Relaxed structures from a DFT study of interstitial F next to interstitial H in Si (Fd-3m)

They can include metastable forms and reference structures, such as a clean host or a free molecule. Learned potentials proposed many of the starting structures, and made any amorphous part.

A periodic cell (FHSi512), relaxed in r2SCAN:
514
Lattice="21.7769 0 0 0 0 21.7769 0 -21.7769 0" pbc="T T T"
Si 2.719 -19.055 0
Si 0.002 -16.328 0
Si 5.44 -16.331 -0.002
Si 2.722 -13.608 -0.001
Si 8.164 -13.608 -0.001
Si 19.054 -13.608 -0.002
Si 0 -10.888 0
Si 5.443 -10.888 0
Si 10.887 -10.884 -0.002
Si 16.332 -10.886 -0.001
Si 2.721 -8.166 0.001
Si 8.164 -8.166 -0.001
Si 13.611 -8.163 0
Si 19.054 -8.163 0.002
Si 5.444 -5.444 0
Si 10.884 -5.446 0
Si 16.334 -5.441 0.001
Si 21.774 -5.441 0.002
Si 2.719 -2.721 0.001
Si 8.164 -2.721 -0.002
Si 5.442 0.001 -0.001
Si 21.774 -0.001 0
Si 17.695 -20.336 1.281
Si 14.891 -1.362 1.28
Si 1.357 -20.417 1.362
Si 6.802 -20.414 1.36
Si 12.231 -20.407 1.352
Si 4.081 -17.694 1.36
Si 9.517 -17.686 1.355
Si 14.962 -17.675 1.352
Si 20.415 -17.688 1.355
Si 1.363 -14.968 1.36
Si 6.8 -14.969 1.358
Si 12.242 -14.961 1.356
Si 17.691 -14.968 1.357
Si 4.082 -12.249 1.36
Si 9.524 -12.244 1.358
Si 14.97 -12.247 1.36
Si 20.416 -12.249 1.361
Si 1.361 -9.529 1.361
Si 6.804 -9.527 1.36
Si 12.249 -9.525 1.36
Si 17.694 -9.527 1.362
Si 4.085 -6.806 1.361
Si 9.524 -6.807 1.36
Si 14.973 -6.802 1.363
Si 20.415 -6.803 1.366
Si 1.358 -4.083 1.365
Si 6.805 -4.083 1.36
Si 12.244 -4.082 1.355
Si 17.697 -4.079 1.362
Si 4.082 -1.362 1.362
Si 9.524 -1.359 1.357
Si 20.411 -1.364 1.362
Si 19.077 -21.676 2.622
Si 16.231 -2.743 2.62
Si 13.586 -21.765 2.71
H 16.268 -21.712 2.657
Si 5.442 -19.054 2.721
Si 21.774 -19.055 2.724
Si 10.875 -19.043 2.716
Si 16.321 -19.03 2.71
Si 2.722 -16.331 2.721
Si 8.159 -16.327 2.72
Si 13.599 -16.319 2.716
Si 19.054 -16.328 2.717
Si 0 -13.61 2.721
Si 5.442 -13.609 2.721
Si 10.883 -13.603 2.72
Si 16.331 -13.609 2.72
Si 2.723 -10.89 2.722
Si 8.165 -10.886 2.722
Si 13.61 -10.886 2.721
Si 19.055 -10.889 2.722
Si 0.002 -8.17 2.724
Si 5.446 -8.167 2.723
Si 10.887 -8.166 2.721
Si 16.333 -8.166 2.722
Si 2.726 -5.447 2.724
Si 8.166 -5.445 2.721
Si 13.611 -5.441 2.724
Si 19.055 -5.445 2.736
Si 0.001 -2.722 2.736
Si 5.445 -2.722 2.722
Si 10.884 -2.721 2.717
Si 2.722 0 2.722
Si 8.165 0.002 2.72
Si 17.144 -0.811 3.533
Si 4.082 -20.416 4.084
Si 9.524 -20.412 4.081
Si 20.411 -20.417 4.086
Si 14.891 -20.335 4.084
Si 1.36 -17.692 4.08
Si 6.802 -17.692 4.082
Si 12.21 -17.654 4.076
Si 17.686 -17.684 4.076
Si 4.083 -14.972 4.082
Si 9.512 -14.956 4.08
Si 14.967 -14.968 4.081
Si 20.415 -14.971 4.081
Si 1.363 -12.252 4.083
Si 6.804 -12.249 4.081
Si 12.248 -12.247 4.082
Si 17.693 -12.25 4.083
Si 4.097 -9.541 4.083
Si 9.527 -9.527 4.082
Si 14.972 -9.527 4.084
Si 20.42 -9.533 4.085
Si 1.4 -6.845 4.085
Si 6.807 -6.807 4.083
Si 12.248 -6.804 4.081
Si 17.699 -6.815 4.089
Si 20.509 -4.176 4.1
Si 4.088 -4.087 4.085
Si 9.526 -4.082 4.081
Si 14.973 -4.078 4.086
Si 1.37 -1.367 4.089
Si 6.805 -1.36 4.083
Si 12.24 -1.353 4.076
F 18.357 -2.038 4.76
Si 10.884 -21.772 5.444
Si 2.719 -19.056 5.443
Si 8.164 -19.053 5.443
Si 13.551 -18.995 5.446
Si 19.048 -19.049 5.437
Si -0.002 -16.333 5.443
Si 5.442 -16.333 5.444
Si 10.864 -16.308 5.444
Si 16.328 -16.328 5.444
Si 2.723 -13.613 5.445
Si 8.159 -13.603 5.445
Si 13.608 -13.608 5.443
Si 19.054 -13.611 5.444
Si 0.004 -10.893 5.447
Si 5.451 -10.895 5.447
Si 10.889 -10.886 5.444
Si 16.333 -10.889 5.445
Si 8.169 -8.167 5.445
Si 13.612 -8.163 5.443
Si 5.449 -5.448 5.447
Si 10.889 -5.442 5.443
Si 16.347 -5.445 5.445
Si 8.167 -2.721 5.444
Si 13.605 -2.715 5.437
Si 0.001 -0.014 5.444
Si 5.445 0 5.445
Si 16.231 -21.675 5.466
Si 2.748 -8.192 5.453
Si 19.061 -8.175 5.45
Si 0.068 -5.512 5.475
Si 2.731 -2.728 5.45
Si 19.314 -2.983 5.705
Si 1.358 -20.42 6.805
Si 6.805 -20.415 6.805
Si 12.244 -20.41 6.805
Si 17.697 -20.417 6.801
Si 4.081 -17.695 6.805
Si 9.524 -17.692 6.805
Si 14.965 -17.688 6.805
Si 20.412 -17.695 6.802
Si 1.36 -14.974 6.805
Si 6.805 -14.973 6.805
Si 12.247 -14.969 6.805
Si 17.691 -14.971 6.805
Si 4.087 -12.256 6.806
Si 20.417 -12.253 6.806
Si 9.528 -12.249 6.805
Si 14.971 -12.249 6.805
Si 1.371 -9.542 6.81
Si 6.811 -9.531 6.806
Si 12.251 -9.525 6.805
Si 17.695 -9.533 6.81
Si 4.097 -6.816 6.81
Si 9.529 -6.804 6.805
Si 14.976 -6.803 6.805
Si 20.433 -6.836 6.823
Si 1.392 -4.1 6.822
Si 6.808 -4.084 6.806
Si 12.251 -4.08 6.802
Si 4.088 -1.363 6.809
Si 9.526 -1.359 6.805
Si 14.973 -1.364 6.8
Si 17.711 -4.179 6.902
Si 20.509 -1.377 6.899
Si 5.444 -19.054 8.166
Si 10.884 -19.055 8.169
Si 16.334 -19.055 8.164
Si 21.774 -19.057 8.163
Si 2.721 -16.335 8.166
Si 8.165 -16.333 8.167
Si 13.611 -16.328 8.169
Si 19.053 -16.333 8.165
Si 0.001 -13.613 8.167
Si 5.446 -13.615 8.168
Si 10.889 -13.609 8.167
Si 16.332 -13.61 8.167
Si 2.73 -10.898 8.172
Si 8.17 -10.89 8.168
Si 13.61 -10.888 8.166
Si 19.057 -10.893 8.17
Si 0.015 -8.189 8.181
Si 5.454 -8.174 8.172
Si 10.89 -8.165 8.166
Si 16.335 -8.17 8.169
Si 2.744 -5.459 8.181
Si 19.085 -5.514 8.236
Si 8.169 -5.445 8.167
Si 13.613 -5.441 8.163
Si 0.068 -2.752 8.234
Si 5.449 -2.724 8.17
Si 10.889 -2.72 8.164
Si 16.347 -2.723 8.167
Si 2.726 -0.002 8.169
Si 8.166 0.001 8.167
Si 13.611 -0.002 8.163
Si 19.055 -0.014 8.167
Si 4.085 -20.415 9.528
Si 9.524 -20.414 9.529
Si 14.973 -20.417 9.524
Si 20.415 -20.42 9.525
Si 1.359 -17.697 9.526
Si 6.804 -17.693 9.527
Si 12.249 -17.693 9.526
Si 17.691 -17.692 9.526
Si 4.083 -14.975 9.528
Si 9.527 -14.972 9.526
Si 14.97 -14.968 9.529
Si 20.415 -14.974 9.527
Si 1.364 -12.256 9.531
Si 6.807 -12.252 9.528
Si 17.693 -12.252 9.529
Si 12.249 -12.248 9.527
Si 4.088 -9.533 9.531
Si 9.53 -9.527 9.528
Si 14.971 -9.529 9.528
Si 20.42 -9.542 9.538
Si 1.37 -6.814 9.537
Si 6.812 -6.808 9.53
Si 12.252 -6.804 9.526
Si 4.097 -4.088 9.538
Si 9.529 -4.082 9.527
Si 14.976 -4.083 9.525
Si 6.807 -1.361 9.529
Si 12.248 -1.358 9.526
Si 17.699 -1.367 9.537
Si 17.695 -6.846 9.569
Si 20.433 -4.1 9.558
Si 1.4 -1.362 9.567
Si 2.721 -19.056 10.888
Si 8.164 -19.054 10.889
Si 13.611 -19.055 10.885
Si 19.054 -19.056 10.885
Si 0 -16.335 10.887
Si 5.444 -16.334 10.889
Si 10.888 -16.332 10.886
Si 16.332 -16.331 10.888
Si 2.724 -13.615 10.891
Si 8.167 -13.612 10.889
Si 13.609 -13.608 10.889
Si 19.055 -13.613 10.889
Si 0.005 -10.898 10.896
Si 5.448 -10.892 10.891
Si 10.89 -10.888 10.889
Si 16.333 -10.89 10.89
Si 2.73 -8.174 10.896
Si 8.171 -8.168 10.891
Si 13.611 -8.166 10.888
Si 19.063 -8.193 10.916
Si 0.015 -5.459 10.911
Si 5.454 -5.45 10.896
Si 10.89 -5.444 10.887
Si 16.335 -5.447 10.892
Si 2.748 -2.73 10.914
Si 8.169 -2.723 10.889
Si 13.612 -2.721 10.885
Si 19.061 -2.728 10.898
Si 0.002 -0.002 10.892
Si 5.446 0 10.889
Si 10.887 0.001 10.888
Si 16.333 0 10.888
Si 6.804 -20.415 12.249
Si 12.249 -20.415 12.247
Si 17.694 -20.416 12.249
Si 4.082 -17.695 12.249
Si 9.526 -17.692 12.247
Si 14.97 -17.694 12.247
Si 20.415 -17.695 12.248
Si 1.361 -14.975 12.25
Si 6.805 -14.972 12.249
Si 12.248 -14.97 12.247
Si 17.693 -14.972 12.249
Si 9.528 -12.249 12.249
Si 14.97 -12.249 12.249
Si 12.25 -9.527 12.249
Si 9.53 -6.806 12.25
Si 12.251 -4.083 12.248
Si 9.527 -1.36 12.249
Si 14.972 -1.362 12.249
Si 1.361 -20.415 12.251
Si 4.084 -12.252 12.251
Si 20.416 -12.256 12.254
Si 1.364 -9.533 12.255
Si 6.808 -9.529 12.251
Si 17.693 -9.542 12.264
Si 4.088 -6.808 12.255
Si 14.971 -6.806 12.251
Si 20.42 -6.816 12.264
Si 1.371 -4.088 12.264
Si 6.811 -4.084 12.254
Si 17.695 -4.087 12.255
Si 4.097 -1.36 12.263
Si 20.42 -1.363 12.255
Si 0 -19.054 13.61
Si 5.443 -19.055 13.61
Si 10.887 -19.053 13.606
Si 16.332 -19.054 13.608
Si 2.723 -16.334 13.61
Si 8.166 -16.332 13.61
Si 13.609 -16.331 13.606
Si 19.055 -16.333 13.609
Si 0.002 -13.614 13.612
Si 5.445 -13.612 13.611
Si 10.888 -13.61 13.61
Si 16.332 -13.609 13.608
Si 2.725 -10.892 13.614
Si 8.168 -10.889 13.611
Si 13.611 -10.888 13.61
Si 19.057 -10.896 13.618
Si 0.005 -8.174 13.621
Si 5.448 -8.169 13.614
Si 10.89 -8.167 13.61
Si 16.333 -8.167 13.612
Si 2.73 -5.45 13.621
Si 8.17 -5.446 13.612
Si 13.61 -5.444 13.611
Si 19.057 -5.448 13.616
Si 0.004 -2.724 13.615
Si 5.451 -2.725 13.617
Si 10.889 -2.722 13.608
Si 16.333 -2.722 13.611
Si 2.723 0 13.612
Si 8.165 0.001 13.608
Si 13.61 0.001 13.608
Si 19.055 0 13.611
Si 4.082 -20.415 14.971
Si 9.524 -20.413 14.967
Si 14.97 -20.414 14.969
Si 20.416 -20.415 14.971
Si 1.361 -17.693 14.971
Si 6.804 -17.693 14.97
Si 12.246 -17.69 14.966
Si 17.692 -17.692 14.969
Si 4.082 -14.972 14.972
Si 9.526 -14.97 14.97
Si 14.969 -14.969 14.967
Si 20.415 -14.973 14.971
Si 1.361 -12.252 14.974
Si 6.805 -12.249 14.972
Si 12.248 -12.248 14.97
Si 17.692 -12.249 14.972
Si 4.084 -9.529 14.974
Si 9.528 -9.527 14.972
Si 14.97 -9.527 14.971
Si 20.416 -9.532 14.978
Si 1.364 -6.808 14.979
Si 6.807 -6.806 14.974
Si 12.249 -6.805 14.971
Si 17.693 -6.807 14.974
Si 4.087 -4.084 14.978
Si 9.528 -4.083 14.971
Si 14.971 -4.083 14.971
Si 20.417 -4.084 14.975
Si 1.363 -1.361 14.974
Si 6.804 -1.359 14.971
Si 12.248 -1.36 14.969
Si 17.693 -1.36 14.972
Si 2.722 -19.054 16.33
Si 8.164 -19.053 16.33
Si 13.606 -19.05 16.325
Si 19.054 -19.053 16.33
Si 0 -16.333 16.331
Si 5.443 -16.332 16.332
Si 10.886 -16.33 16.33
Si 16.331 -16.327 16.326
Si 2.722 -13.612 16.334
Si 8.165 -13.61 16.332
Si 13.609 -13.608 16.33
Si 19.056 -13.604 16.326
Si 0.002 -10.89 16.337
Si 5.445 -10.889 16.334
Si 10.888 -10.887 16.332
Si 16.332 -10.886 16.331
Si 2.724 -8.169 16.337
Si 8.167 -8.166 16.334
Si 13.609 -8.167 16.33
Si 19.055 -8.167 16.335
Si 0.001 -5.445 16.336
Si 5.446 -5.446 16.337
Si 10.889 -5.444 16.331
Si 16.332 -5.445 16.332
Si 2.723 -2.722 16.335
Si 8.159 -2.723 16.326
Si 13.608 -2.721 16.33
Si 19.054 -2.721 16.333
Si 0.001 0.001 16.332
Si 5.442 0.001 16.331
Si 10.883 0.002 16.326
Si 16.331 0.002 16.331
Si 1.363 -20.414 17.69
Si 6.8 -20.413 17.691
Si 12.242 -20.41 17.684
Si 17.691 -20.412 17.69
Si 4.08 -17.692 17.692
Si 9.524 -17.691 17.691
Si 14.966 -17.686 17.683
Si 20.415 -17.692 17.691
Si 1.359 -14.972 17.694
Si 6.803 -14.97 17.692
Si 12.246 -14.968 17.691
Si 17.69 -14.956 17.679
Si 4.082 -12.249 17.694
Si 9.526 -12.248 17.692
Si 14.969 -12.244 17.691
Si 20.415 -12.249 17.695
Si 1.361 -9.528 17.697
Si 6.805 -9.527 17.694
Si 12.248 -9.525 17.693
Si 17.693 -9.527 17.694
Si 4.083 -6.806 17.697
Si 9.527 -6.804 17.694
Si 14.97 -6.807 17.69
Si 20.415 -6.805 17.696
Si 1.36 -4.082 17.696
Si 6.805 -4.083 17.695
Si 12.247 -4.082 17.691
Si 17.691 -4.083 17.693
Si 4.083 -1.36 17.694
Si 9.512 -1.358 17.678
Si 14.967 -1.359 17.69
Si 20.415 -1.359 17.693
Si 8.159 -21.775 19.049
Si 13.599 -21.771 19.042
Si 16.327 -19.043 19.041
Si 19.054 -16.309 19.031
Si 16.331 -13.603 19.049
Si 10.864 -2.722 19.03
Si 19.054 -21.772 19.051
Si 0.002 -19.055 19.05
Si 5.44 -19.053 19.053
Si 10.884 -19.051 19.05
Si 2.72 -16.332 19.054
Si 8.163 -16.33 19.053
Si 13.607 -16.328 19.05
Si 0 -13.609 19.055
Si 5.443 -13.61 19.054
Si 10.886 -13.608 19.053
Si 2.723 -10.888 19.056
Si 8.166 -10.887 19.054
Si 13.609 -10.884 19.053
Si 19.055 -10.886 19.055
Si 0 -8.165 19.057
Si 5.444 -8.167 19.056
Si 10.888 -8.164 19.054
Si 16.332 -8.166 19.053
Si 2.721 -5.444 19.057
Si 8.165 -5.444 19.055
Si 13.611 -5.447 19.05
Si 19.053 -5.442 19.055
Si -0.002 -2.72 19.055
Si 5.442 -2.722 19.055
Si 16.328 -2.721 19.05
Si 2.722 0.001 19.053
Si 4.081 -20.415 20.416
Si 9.517 -20.41 20.409
Si 14.962 -20.407 20.397
Si 20.415 -20.409 20.41
Si 1.359 -17.693 20.415
Si 6.799 -17.69 20.412
Si 12.245 -17.69 20.412
Si 17.686 -17.655 20.377
Si 4.08 -14.97 20.414
Si 9.524 -14.968 20.413
Si 14.966 -14.961 20.408
Si 20.415 -14.969 20.414
Si 1.361 -12.248 20.416
Si 6.804 -12.248 20.415
Si 12.246 -12.244 20.413
Si 17.692 -12.247 20.414
Si 4.082 -9.527 20.417
Si 9.526 -9.525 20.414
Si 14.97 -9.525 20.416
Si 20.415 -9.525 20.418
Si 1.359 -6.804 20.419
Si 6.804 -6.805 20.416
Si 12.249 -6.803 20.415
Si 17.691 -6.804 20.415
Si 4.081 -4.082 20.418
Si 9.524 -4.082 20.414
Si 14.965 -4.083 20.41
Si 20.412 -4.08 20.417
Si 1.36 -1.358 20.415
Si 6.802 -1.36 20.414
Si 12.21 -1.353 20.376
Si 17.686 -1.354 20.406
Si 19.056 -18.996 21.718
Si 13.551 -2.724 21.717
Si 10.875 -21.771 21.766
Si 16.321 -21.765 21.752
Si 8.158 -19.05 21.772
Si 13.606 -19.05 21.772
Si 10.884 -16.328 21.773
Si 16.327 -16.319 21.765
Si 13.606 -13.603 21.772
Si 19.048 -2.715 21.771
